Relaxed structures: amorphous Ti43Zr36Nb21 oxide

A learned potential made each cell by melting and quenching, and DFT then relaxed it at 0 K.

A cell of the glass, with its volume free (Nb6O67Ti14Zr12), relaxed in r2SCAN+rVV10:
99
Lattice="10.6895 0 0 0 10.6895 0 0 0 10.6895" pbc="T T T"
O 2.238 4.127 0.022
O 5.373 5.251 0.108
O 3.036 0.229 0.207
O 0.602 1.777 0.412
O 0.833 9.121 0.408
O 7.901 10.322 0.436
Ti 6.729 1.269 0.898
O 0.267 6.208 0.955
O 7.989 5.644 1.177
Nb 1.52 7.714 1.343
O 6.02 8.755 1.298
O 3.287 8.349 1.423
Zr 4.316 10.031 1.459
O 5.027 1.319 1.819
O 9.343 2.773 1.805
O 6.82 2.975 1.78
Nb 2.513 4.087 1.823
Zr 6.111 4.806 1.838
O 10.249 0.167 1.932
Zr 9.723 4.852 2.032
Ti 8.746 10.046 2.171
O 2.663 5.951 2.314
O 8.597 8.188 2.262
Ti 0.421 1.777 2.439
O 2.561 2.209 2.407
O 7.475 0.695 2.584
O 0.772 3.839 2.578
O 4.302 4.01 2.721
Ti 6.789 7.89 2.728
O 5.617 6.437 2.997
O 0.806 8.136 2.982
Ti 4.153 1.841 3.413
O 7.879 4.547 3.522
O 3.955 10.595 3.502
Zr 7.818 2.427 3.611
O 1.144 0.749 3.792
O 10.053 5.939 3.915
Ti 3.754 6.039 3.94
O 6.269 9.129 3.906
O 9.753 1.985 4.123
O 5.834 2.302 4.172
O 8.965 9.865 4.164
O 3.543 7.726 4.408
Zr 10.108 8.102 4.411
O 7.99 7.356 4.602
O 2.265 5.07 4.801
Ti 8.434 5.616 4.891
Zr 4.474 9.378 5.106
Nb 0.04 0.826 5.341
O 4.831 5.418 5.348
O 0.573 9.528 5.308
O 3.859 2.073 5.404
Zr 7.569 9.408 5.706
O 7.597 2.554 5.759
O 6.02 0.153 5.887
O 1.036 2.352 5.97
O 9.635 4.574 6.045
Nb 0.852 5.173 5.978
O 0.617 7.029 6.015
Ti 5.688 1.964 6.131
O 3.04 10.14 6.241
O 5.835 8.131 6.287
O 9.051 0.409 6.421
O 7.325 5.541 6.479
Ti 5.617 6.319 6.627
O 9.109 8.551 6.576
Zr 2.598 1.36 6.927
Zr 1.512 8.81 6.989
O 3.107 7.471 7.23
O 0.836 0.216 7.297
Zr 8.137 3.709 7.337
O 6.086 3.27 7.583
O 1.468 4.851 7.673
O 4.558 1.235 7.768
Ti 9.48 10.036 7.906
O 4.858 5.771 8.235
O 7.598 9.819 8.309
O 9.635 2.99 8.475
O 0.143 8.95 8.536
O 2.628 9.359 8.829
O 2.341 1.6 8.927
O 9.92 6.188 8.886
Ti 3.506 7.758 8.943
O 7.453 4.771 9.109
Ti 5.572 4.377 9.198
O 9.877 0.529 9.405
O 5.199 8.402 9.355
Ti 4.115 1.279 9.553
Zr 0.914 5.342 9.639
Zr 1.188 10.643 9.792
Nb 6.823 9.173 9.906
O 4.787 2.856 9.99
Ti 8.558 5.933 10.009
O 2.225 6.85 9.98
O 7.819 7.607 10.009
O 7.738 2.112 10.263
Nb 9.599 2.334 10.269
O 5.567 0.163 10.39
O 9.924 4.319 10.608

A cell of the glass, with its volume free (Nb8O70Ti14Zr11), relaxed in r2SCAN+rVV10:
103
Lattice="10.8748 0 0 0 10.8748 0 0 0 10.8748" pbc="T T T"
O 8.582 3.81 0.139
O 2.869 5.267 0.084
O 5.588 9.018 0.094
O 2.852 0.576 0.205
O 4.123 2.905 0.158
Ti 7.164 10.098 0.262
O 6.756 0.867 0.694
O 2.468 8.303 0.849
O 6.437 4.393 0.914
Ti 4.647 4.647 0.944
O 10.56 7.849 0.933
O 1.627 3.165 0.953
O 4.74 6.588 0.981
O 10.41 5.017 1.281
Zr 8.217 2.054 1.525
Zr 8.356 5.418 1.589
Ti 5.849 7.979 1.788
Zr 3.119 1.868 1.878
O 7.169 9.328 2.014
O 10.272 2.188 2.128
O 4.003 4.048 2.504
Nb 0.55 4.083 2.454
O 10.486 10.343 2.461
O 6.93 6.699 2.558
O 2.103 0.141 2.659
Ti 10.284 8.467 2.687
O 8.132 3.678 2.78
Zr 2.6 9.13 2.819
O 1.834 5.306 2.978
O 9.403 6.649 2.972
O 4.615 8.61 2.952
O 7.916 0.758 3.104
O 4.619 1.485 3.067
Nb 0.239 0.987 3.382
O 1.627 2.428 3.366
O 0.992 8.173 3.437
O 8.937 8.858 3.968
Ti 7.497 10.187 4.012
O 10.455 4.278 4.119
Ti 3.305 4.96 4.101
O 4.162 6.463 4.308
Nb 8.128 6.924 4.392
O 9.797 1.721 4.656
Ti 8.213 3.48 4.718
O 5.768 10.481 4.676
O 7.49 5.199 4.767
O 6.76 8.129 4.905
O 3.119 9.433 4.897
Zr 5.042 1.532 4.958
O 6.838 2.456 5.15
O 3.955 3.432 5.074
Zr 4.787 8.307 5.224
O 0.667 10.833 5.17
O 2.025 5.008 5.708
O 8.179 10.624 5.85
Ti 0.022 4.271 5.916
O 9.26 6.81 5.899
O 3.269 1.01 6.119
O 9.185 3.802 6.293
Zr 9.99 0.778 6.449
O 0.845 2.769 6.53
Nb 2.086 10.299 6.471
Zr 2.872 3.195 6.775
O 4.07 6.987 6.761
O 1.617 8.447 6.765
O 5.572 9.254 7.069
O 0.097 5.705 7.229
Zr 1.949 6.561 7.285
O 4.881 2.764 7.407
Ti 7.548 9.596 7.37
O 0.815 0.258 7.648
O 7.875 7.887 7.703
Nb 9.117 6.453 7.788
O 9.358 10.098 7.933
O 6.668 5.704 8.012
O 3.183 4.932 8.051
Ti 4.859 5.974 8.128
O 9.463 1.717 8.175
O 3.044 10.132 8.327
O 8.875 4.77 8.719
O 2.793 2.36 8.865
O 10.111 7.452 8.996
Zr 4.943 9.518 8.961
O 6.944 10.117 9.043
Nb 5.052 2.442 9.228
O 4.472 7.423 9.269
O 4.912 0.657 9.376
O 6.876 2.843 9.358
O 0.686 4.237 9.437
O 1.834 7.127 9.373
Nb 9.972 0.078 9.542
Ti 2.111 0.562 9.507
Zr 9.898 3.103 9.573
O 5.133 4.759 9.675
Nb 7.117 4.779 9.803
O 0.554 1.547 9.875
O 0.72 9.896 9.958
Ti 2.18 3.712 10.17
Ti 0.441 8.092 10.238
O 9.165 1.448 10.67
O 7.737 6.322 10.702
Ti 3.27 7.049 10.726
O 8.976 9.808 10.653

A cell of the glass, with its volume free (Nb6O67Ti14Zr12), relaxed in r2SCAN+rVV10:
99
Lattice="10.4945 0 0 0 10.4945 0 0 0 10.4945" pbc="T T T"
O 0.786 3.401 0.083
O 7.066 1.68 0.238
Nb 5.258 2.42 0.174
O 6.729 9.185 0.524
O 8.155 4.057 0.56
Ti 9.968 4.598 0.679
Zr 5.197 7.749 0.835
O 1.403 1.077 0.901
O 6.498 6.176 0.859
O 8.924 6.43 0.9
Ti 2.311 2.83 1.084
O 0.811 6.012 1.078
Ti 10.319 7.716 1.281
O 4.07 9.398 1.37
O 2.888 4.542 1.486
O 10.372 9.69 1.519
O 3.949 1.798 1.602
Ti 7.864 2.538 1.655
O 5.995 3.205 1.876
O 9.792 3.001 2.098
O 8.679 0.866 2.271
O 3.995 6.781 2.263
Zr 7.522 9.76 2.395
Nb 2.155 5.953 2.546
Nb 7.657 6.391 2.545
O 1.32 7.806 2.579
Nb 4.056 0.177 2.662
Zr 0.291 0.976 2.711
O 8.89 8.045 2.696
O 5.94 0.357 2.78
O 6.23 7.922 2.809
O 1.837 2.51 2.894
O 8.936 5.149 3.053
O 2.163 10.469 3.157
O 1.005 4.884 3.513
O 6.214 5.414 3.627
O 7.652 2.862 3.657
Zr 5.483 3.481 3.869
Ti 9.273 3.574 3.995
Ti 4.753 7.337 3.975
O 4.11 9.05 4.109
O 4.282 1.641 4.335
O 3.57 4.271 4.303
Zr 1.886 8.841 4.37
O 0.02 10.004 4.445
O 10.493 2.21 4.505
Ti 1.947 3.462 4.468
O 2.827 6.843 4.49
O 7.694 9.571 4.48
O 8.07 6.86 4.672
Ti 9.26 8.299 4.852
O 0.449 7.621 5.336
O 5.384 6.863 5.647
O 6.257 3.725 5.745
O 2.125 2.207 5.793
O 8.808 4.01 5.768
O 0.965 4.625 5.91
O 2.339 10.312 5.86
O 6.06 1.01 6.015
Zr 7.168 5.561 6.012
O 8.79 0.941 6.113
Zr 0.382 0.919 6.188
Nb 3.896 1.249 6.172
Ti 7.313 10.12 6.204
Zr 2.184 6.169 6.439
O 8.763 8.762 6.564
Zr 7.558 2.424 6.908
O 8.914 6.053 7.092
O 3.121 7.991 7.073
O 4.236 2.74 7.241
O 6.179 8.872 7.219
Ti 10.183 4.691 7.331
O 10.184 2.695 7.499
Ti 5.059 7.354 7.53
O 0.551 9.494 7.545
O 3.777 5.625 7.61
O 4.195 10.428 7.561
O 0.77 6.399 7.793
O 6.327 6.092 7.852
Nb 2.456 9.602 7.923
O 1.82 1.124 7.988
O 7.376 0.595 8.116
Zr 9.734 7.774 8.108
O 7.654 3.891 8.165
O 1.807 3.972 8.238
Ti 3.64 3.943 8.478
Ti 0.867 2.381 8.902
O 8.087 7.476 9.128
Zr 6.166 9.932 9.128
O 9.712 5.008 9.341
O 4.908 8.022 9.324
O 10.172 0.97 9.523
Zr 7.609 5.521 9.512
O 5.309 4.004 9.611
O 2.297 9.514 9.734
O 4.925 0.79 9.8
O 3.227 2.735 9.927
O 0.005 8.294 10.029
Ti 0.608 10.211 10.373

A cell of the glass, with its volume free (Nb6O67Ti14Zr12), relaxed in r2SCAN+rVV10:
99
Lattice="10.7467 0 0 0 10.7467 0 0 0 10.7467" pbc="T T T"
O 4.489 8.902 0.182
O 10.65 4.481 0.348
O 4.999 3.172 0.422
Zr 3.412 4.42 0.449
Ti 0.605 8.937 0.52
O 6.935 8.098 0.597
O 4.405 6.218 0.677
O 9.613 9.384 0.72
O 9.229 6.36 0.83
O 2.342 1.574 0.907
O 7.222 10.497 1.359
Zr 0.403 2.639 1.454
O 1.584 9.795 1.674
O 4.822 0.709 1.794
O 1.785 4.381 1.787
Nb 7.756 6.976 1.841
O 0.808 7.351 1.809
Zr 5.56 9.421 1.914
O 9.911 1.259 1.98
Ti 10.702 5.575 1.972
Ti 5.275 2.544 2.075
O 6.839 5.349 2.251
O 9.666 3.855 2.467
O 4.18 4.153 2.552
Zr 8.813 10.582 2.585
Zr 2.914 0.521 2.674
O 3.724 9.3 2.74
O 8.279 8.474 2.946
O 6.818 2.803 3.057
O 5.957 7.666 3.089
Ti 2.156 8.267 3.094
O 1.624 2.145 3.218
O 3.214 6.82 3.187
O 9.147 6.117 3.3
Ti 8.148 4.296 3.388
Zr 5.029 5.907 3.559
O 10.35 9.645 3.618
O 4.251 1.935 3.842
Zr 2.417 3.853 3.805
O 0.874 5.282 3.798
O 2.073 10.139 4.209
O 5.925 10.067 4.171
O 8.043 0.798 4.351
Zr 9.611 7.922 4.443
O 1.115 7.713 4.621
O 6.858 5.112 4.713
Zr 5.935 1.286 4.852
O 10.663 1.32 5.024
O 3.886 4.825 5.02
O 8.985 3.761 5.063
Ti 6.175 8.426 5.174
Ti 0.542 10.396 5.188
O 5.017 6.98 5.445
Ti 9.007 1.883 5.483
Ti 1.043 6.058 5.5
O 7.881 7.902 5.659
O 1.483 3.947 5.79
O 10.173 6.479 6.028
O 10 9.243 6.027
O 7.036 2.619 6.063
Ti 7.476 4.409 6.255
O 4.973 0.934 6.576
Ti 4.21 5.528 6.713
O 5.766 9.188 6.744
O 1.582 10.488 6.779
O 2.32 6.149 7.024
O 9.065 1.175 7.132
O 5.972 5.024 7.189
O 3.664 3.929 7.441
O 8.336 5.627 7.618
Zr 9.301 8.046 7.563
Nb 1.796 3.646 7.653
O 0.84 8.124 7.677
Nb 4.911 10.408 7.938
O 1.044 1.999 7.988
O 3.645 8.83 8.226
Nb 1.891 9.59 8.326
O 0.463 4.824 8.373
Ti 6.765 6.248 8.557
O 4.879 6.662 8.634
Ti 1.226 6.555 8.694
O 7.528 7.946 8.702
O 9.361 9.72 8.684
O 3.275 0.473 8.852
Nb 9.598 1.502 8.929
O 9.024 3.243 8.86
O 10.185 6.919 9.219
O 6.209 10.482 9.18
O 2.561 3.24 9.649
Zr 9.313 5.093 9.678
Ti 2.04 1.493 9.844
O 2.571 5.775 9.753
O 0.999 10.388 9.809
O 7.304 5.425 10.011
O 1.905 8.05 9.987
O 8.365 0.928 10.094
Nb 3.868 7.404 10.071
Zr 7.902 9.647 10.109
O 0.205 1.951 10.309

A cell of the glass, with its volume free (Nb8O68Ti13Zr11), relaxed in r2SCAN+rVV10:
100
Lattice="11.0605 0 0 0 11.0605 0 0 0 11.0605" pbc="T T T"
Nb 8.842 0.882 0.326
O 3.261 8.764 0.253
O 9.885 7.758 0.57
O 1.028 9.963 0.713
O 7.972 2.962 0.834
Zr 0.937 3.131 0.815
O 9.946 5.128 0.762
Ti 0.301 6.424 0.843
O 5.643 4.312 0.905
Ti 3.892 4.604 0.875
O 3.358 0.163 1.141
O 2.996 3.013 1.264
O 1.616 5.197 1.518
O 7.48 0.565 1.665
O 7.728 5.971 1.758
Zr 10.408 9.381 1.796
O 10.056 0.379 1.989
O 0.994 7.612 2.092
Zr 2.566 9.471 2.077
O 1.322 1.55 2.432
O 5.145 1.997 2.355
O 10.778 3.3 2.465
Zr 8.953 4.266 2.52
O 4.026 5.47 2.531
Nb 3.386 1.512 2.551
Zr 6.09 5.544 2.798
Ti 6.958 1.784 2.912
Ti 2.379 6.475 2.915
O 3.397 7.933 3.074
O 8.745 2.318 3.237
O 9.206 8.727 3.193
Nb 10.639 1.556 3.426
O 6.94 3.928 3.373
O 0.863 9.714 3.476
O 3.179 10.813 3.633
O 9.813 5.454 3.843
O 6.406 0.824 4.326
O 6.289 6.969 4.25
O 3.239 2.312 4.401
O 9.392 0.193 4.48
O 1.864 6.08 4.557
Ti 1.822 10.457 4.89
O 0.735 0.859 4.972
Zr 9.125 9.238 5.06
O 10.238 2.587 5.262
Ti 9.913 5.725 5.617
O 7.225 9.598 5.577
Nb 5.832 8.015 5.737
O 4.736 9.54 5.776
O 9.464 7.426 5.865
Ti 6.543 0.456 6.07
Ti 10.003 1.01 6.073
O 4.122 7.001 6.114
O 2.896 0.385 6.347
Nb 3.395 2.271 6.26
O 3.428 4.306 6.319
O 8.619 4.665 6.333
Nb 2.613 5.931 6.338
O 1.927 9.19 6.342
O 7.97 1.421 6.476
O 10.464 10.146 6.487
O 5.143 1.733 6.679
O 0.461 5.62 6.665
O 6.65 7.633 7.34
Ti 8.771 3.218 7.427
O 1.944 2.516 7.527
Zr 3.735 9.952 7.501
O 9.943 1.614 7.83
Ti 0.654 9.653 7.758
O 6.003 10.586 7.881
O 2.267 6.364 8.176
O 10.225 3.946 8.363
O 8.341 9.359 8.546
O 7.431 3.31 8.587
O 10.866 8.35 8.64
O 4.668 8.347 8.728
O 0.765 0.106 8.785
Zr 0.259 5.667 8.773
Zr 0.513 2.302 8.898
O 2.28 9.223 8.851
Nb 6.584 8.781 9.031
O 3.87 0.214 9.123
Ti 5.7 0.555 9.477
O 9.565 6.491 9.48
Zr 3.122 7.48 9.828
Ti 9.424 8.506 9.759
O 7.53 1.216 10.018
O 0.975 4.135 10.026
O 5.244 2.315 10.137
O 7.257 5.162 10.24
Nb 6.823 3.281 10.429
O 1.129 6.841 10.394
O 7.531 7.794 10.355
O 6.038 10.094 10.362
Zr 2.227 10.821 10.372
O 1.684 1.686 10.544
O 3.795 5.773 10.598
O 10.267 2.04 10.889
O 9.386 10.14 10.922
Ti 8.429 6.177 11.039

A cell of the glass, with its volume free (Nb6O67Ti14Zr12), relaxed in r2SCAN+rVV10:
99
Lattice="10.4682 0 0 0 10.4682 0 0 0 10.4682" pbc="T T T"
O 2.009 0.063 0.199
O 6.443 4.529 0.418
O 2.547 7.037 0.545
O 8.629 10.403 0.451
Nb 1.206 1.773 0.605
O 3.783 4.583 0.633
O 6.954 8.393 0.735
O 7.345 1.88 0.882
O 0.287 8.346 1.034
O 10.049 1.668 1.335
O 8.805 6.687 1.337
O 4.571 8.528 1.34
Zr 3.82 0.097 1.404
O 1.616 3.677 1.351
O 4.774 2.37 1.544
Ti 6.441 3.194 1.836
O 8.302 4.181 1.915
O 2.501 1.585 2.113
Nb 3.308 3.468 2.215
Ti 8.45 1.008 2.272
Ti 10.271 7.156 2.394
O 1.425 6.345 2.46
Ti 3.172 7.459 2.451
Zr 6.329 8.687 2.633
O 2.525 9.167 2.623
O 7.907 9.907 3.022
O 5.051 0.013 3.135
O 6.002 4.574 3.159
O 7.141 2.046 3.273
O 3.45 5.075 3.289
Nb 8.027 5.242 3.403
O 7.561 7.167 3.541
O 4.896 7.562 3.619
O 9.89 5.503 3.68
O 9.543 1.645 3.818
O 10.19 8.115 3.984
O 4.274 2.702 4.105
O 1.536 3.333 4.094
Zr 1.498 5.418 4.335
O 2.566 7.322 4.316
Zr 1.833 9.225 4.647
O 2.517 0.783 4.667
Ti 4.498 0.863 4.683
Ti 4.756 4.481 4.742
O 7.803 4.1 4.885
Nb 0.739 1.82 4.971
Ti 8.589 7.899 5.144
O 0.219 10.362 5.095
Zr 7.987 2.025 5.206
O 4.06 9.457 5.394
Ti 5.059 7.653 5.493
O 5.798 5.958 5.574
O 6.095 0.999 5.694
O 3.131 4.949 5.739
O 6.79 8.592 5.667
O 9.867 2.888 5.947
O 8.456 6.321 5.94
O 0.972 6.351 6.077
O 5.401 3.665 6.28
O 8.499 0.314 6.432
O 9.42 8.405 6.73
Ti 7.273 4.804 6.761
O 1.693 9.161 6.765
O 1.076 1.509 6.917
O 3.778 7.383 6.856
O 7.494 2.899 7.08
O 4.023 1.159 7.183
Ti 2.609 5.947 7.191
Ti 7.144 9.806 7.25
Zr 10.411 10.188 7.289
Zr 3.499 9.683 7.422
Nb 5.562 2.227 7.584
Zr 10.077 6.495 7.635
O 9.015 4.769 7.745
O 5.419 9.157 7.828
O 1.081 4.7 7.924
Zr 10.285 3.065 8.011
O 6.537 5.202 8.336
O 6.818 0.946 8.442
O 3.487 5.147 8.607
O 9.757 1.065 8.722
O 1.46 6.91 8.752
O 7.561 9.054 8.831
O 5.077 3.089 9.073
O 0.088 9.002 9.055
O 8.723 6.838 9.179
O 3.366 8.895 9.293
O 1.382 2.792 9.503
O 8.751 3.1 9.584
Ti 8.189 1.316 9.732
Ti 5.105 5.01 9.651
O 5.221 6.879 9.762
Nb 5.553 8.702 9.813
Zr 1.879 5.019 10.044
Ti 1.707 8.347 10.011
Zr 8.445 5.056 10.225
O 10.413 5.11 10.346
O 5.156 0.034 10.399
Zr 8.959 8.435 10.422
